Relaxed structures: Ru(0001) on MgAl2O4(001) (spinel structure)

The metal film is strained to fit the substrate, and the learned potential PET-MAD placed it. DFT then relaxed the substrate's upper half and the film's two nearest planes, with the rest of the film rigid.

The substrate's slab alone (32 Al, 16 Mg and 64 O atoms), relaxed in r2SCAN+rVV10:
112
Lattice="5.7061 5.7061 0 -11.4121 11.4121 0 0 0 26.1598" pbc="T T F"
O 0 2.95 5.5
O 0.004 5.427 5.535
O -5.706 8.656 5.5
O -0.007 8.838 5.535
O -5.702 11.133 5.535
O -0.004 11.315 5.502
O -5.713 14.544 5.535
O -5.71 17.021 5.502
Mg -1.418 1.421 5.718
Mg 1.419 1.432 5.716
O -2.769 3.023 5.719
O 2.767 3.025 5.738
O -2.94 5.535 5.719
O 2.936 5.534 5.738
Mg -7.124 7.127 5.718
Mg -4.287 7.138 5.716
O -8.475 8.73 5.719
O -2.939 8.731 5.738
O -8.646 11.241 5.719
O -2.77 11.241 5.738
Al -1.378 4.291 5.783
Al 1.39 4.299 5.802
Al -7.084 9.997 5.783
Al -4.316 10.005 5.802
Al -1.391 9.967 5.802
Al 1.378 9.973 5.784
Al -7.097 15.674 5.802
Al -4.329 15.679 5.784
Mg -0.001 7.133 6.464
Mg -5.707 12.839 6.464
O -4.114 4.265 7.608
O -1.593 4.294 7.608
O 1.6 4.295 7.634
O 4.105 4.264 7.634
O -9.82 9.971 7.608
O -7.299 10 7.608
O -4.106 10.001 7.634
O -1.601 9.97 7.634
Al -2.826 5.7 7.714
O -4.065 7.128 7.731
O 4.064 7.136 7.731
Al 2.826 8.565 7.715
Al -8.533 11.407 7.714
O -9.771 12.834 7.731
O -1.642 12.842 7.731
Al -2.88 14.271 7.715
Al 2.828 5.705 7.757
O -1.541 7.128 7.762
O 1.539 7.137 7.762
Al -2.83 8.56 7.757
Al -2.878 11.411 7.757
O -7.247 12.835 7.762
O -4.167 12.843 7.762
Al -8.536 14.266 7.757
Mg 0 4.28 8.686
Mg -5.706 9.986 8.686
Mg 0 9.986 8.686
Mg -5.706 15.692 8.686
Al -1.424 1.452 9.616
O -2.848 5.819 9.613
O 2.85 5.922 9.643
Al -4.28 7.108 9.617
Al -7.13 7.158 9.616
O -2.849 8.345 9.644
O 2.849 8.446 9.612
O -8.554 11.526 9.613
O -2.857 11.628 9.643
Al -9.986 12.814 9.617
O -8.555 14.051 9.644
O -2.857 14.152 9.612
O 0.015 0.173 9.741
O -0.015 2.679 9.74
O -5.691 5.879 9.741
Al -1.42 7.106 9.66
Al 1.422 7.16 9.658
O -5.721 8.385 9.74
Al -7.126 12.812 9.66
Al -4.284 12.866 9.658
O -0.014 5.872 9.767
O 0.015 8.394 9.767
O -5.72 11.578 9.767
O -5.691 14.1 9.767
Mg -2.852 4.28 10.908
Mg -8.559 9.986 10.908
O -1.254 1.345 11.636
O 1.255 1.511 11.635
Al -0.019 2.888 11.571
Al -0.008 5.656 11.59
O -6.96 7.051 11.636
O -4.451 7.217 11.635
Al -5.725 8.594 11.571
Al 0.015 8.608 11.591
Al -5.714 11.362 11.59
Al 0.02 11.376 11.572
Al -5.692 14.314 11.591
Al -5.686 17.082 11.572
Mg 2.849 2.861 11.658
Mg 2.861 5.698 11.657
O 1.258 7.046 11.654
O -1.254 7.22 11.655
Mg -2.857 8.567 11.658
Mg -2.846 11.404 11.657
O -4.449 12.752 11.654
O -6.96 12.926 11.655
O -1.147 4.276 11.838
O -6.853 9.982 11.838
O 1.148 9.991 11.84
O -4.558 15.697 11.84
O 1.33 4.278 11.869
O -4.377 9.984 11.869
O -1.328 9.99 11.871
O -7.034 15.696 11.871

The strained film alone (84 Ru atoms), relaxed in r2SCAN+rVV10:
84
Lattice="5.7061 5.7061 0 -11.4121 11.4121 0 0 0 26.1598" pbc="T T F"
Ru -0.466 2.467 14.221
Ru 1.436 4.369 14.221
Ru -1.281 4.912 14.221
Ru -3.998 5.456 14.221
Ru 3.338 6.271 14.221
Ru 0.621 6.814 14.221
Ru -2.096 7.358 14.221
Ru -4.814 7.901 14.221
Ru -7.531 8.445 14.221
Ru 2.523 8.716 14.221
Ru -0.194 9.26 14.221
Ru -2.912 9.803 14.221
Ru -5.629 10.347 14.221
Ru -8.346 10.89 14.221
Ru -11.063 11.434 14.221
Ru -1.01 11.705 14.221
Ru -3.727 12.249 14.221
Ru -6.444 12.792 14.221
Ru -9.161 13.336 14.221
Ru -4.542 14.694 14.221
Ru -7.259 15.238 14.221
Ru -0.866 0.99 16.287
Ru 1.036 2.892 16.287
Ru -1.681 3.436 16.287
Ru 2.938 4.794 16.287
Ru 0.221 5.338 16.287
Ru -2.496 5.881 16.287
Ru -5.214 6.425 16.287
Ru 2.123 7.24 16.287
Ru -0.594 7.783 16.287
Ru -3.312 8.327 16.287
Ru -6.029 8.87 16.287
Ru -8.746 9.413 16.287
Ru 1.308 9.685 16.287
Ru -1.41 10.229 16.287
Ru -4.127 10.772 16.287
Ru -6.844 11.316 16.287
Ru -9.561 11.859 16.287
Ru -2.225 12.674 16.287
Ru -4.942 13.218 16.287
Ru -7.659 13.761 16.287
Ru -5.757 15.663 16.287
Ru -0.472 2.468 18.421
Ru 1.43 4.37 18.421
Ru -1.287 4.913 18.421
Ru -4.005 5.457 18.421
Ru 3.332 6.272 18.421
Ru 0.615 6.815 18.421
Ru -2.103 7.359 18.421
Ru -4.82 7.902 18.421
Ru -7.537 8.446 18.421
Ru 2.517 8.717 18.421
Ru -0.201 9.261 18.421
Ru -2.918 9.804 18.421
Ru -5.635 10.348 18.421
Ru -8.352 10.891 18.421
Ru -11.069 11.435 18.421
Ru -1.016 11.706 18.421
Ru -3.733 12.25 18.421
Ru -6.45 12.793 18.421
Ru -9.167 13.337 18.421
Ru -4.548 14.695 18.421
Ru -7.265 15.239 18.421
Ru -0.835 1.019 20.549
Ru 1.067 2.921 20.549
Ru -1.65 3.464 20.549
Ru 2.969 4.823 20.549
Ru 0.252 5.366 20.549
Ru -2.465 5.91 20.549
Ru -5.182 6.453 20.549
Ru 2.154 7.268 20.549
Ru -0.563 7.812 20.549
Ru -3.28 8.355 20.549
Ru -5.997 8.899 20.549
Ru -8.714 9.442 20.549
Ru 1.339 9.714 20.549
Ru -1.378 10.257 20.549
Ru -4.095 10.801 20.549
Ru -6.812 11.344 20.549
Ru -9.53 11.888 20.549
Ru -2.193 12.703 20.549
Ru -4.91 13.246 20.549
Ru -7.628 13.79 20.549
Ru -5.726 15.692 20.549
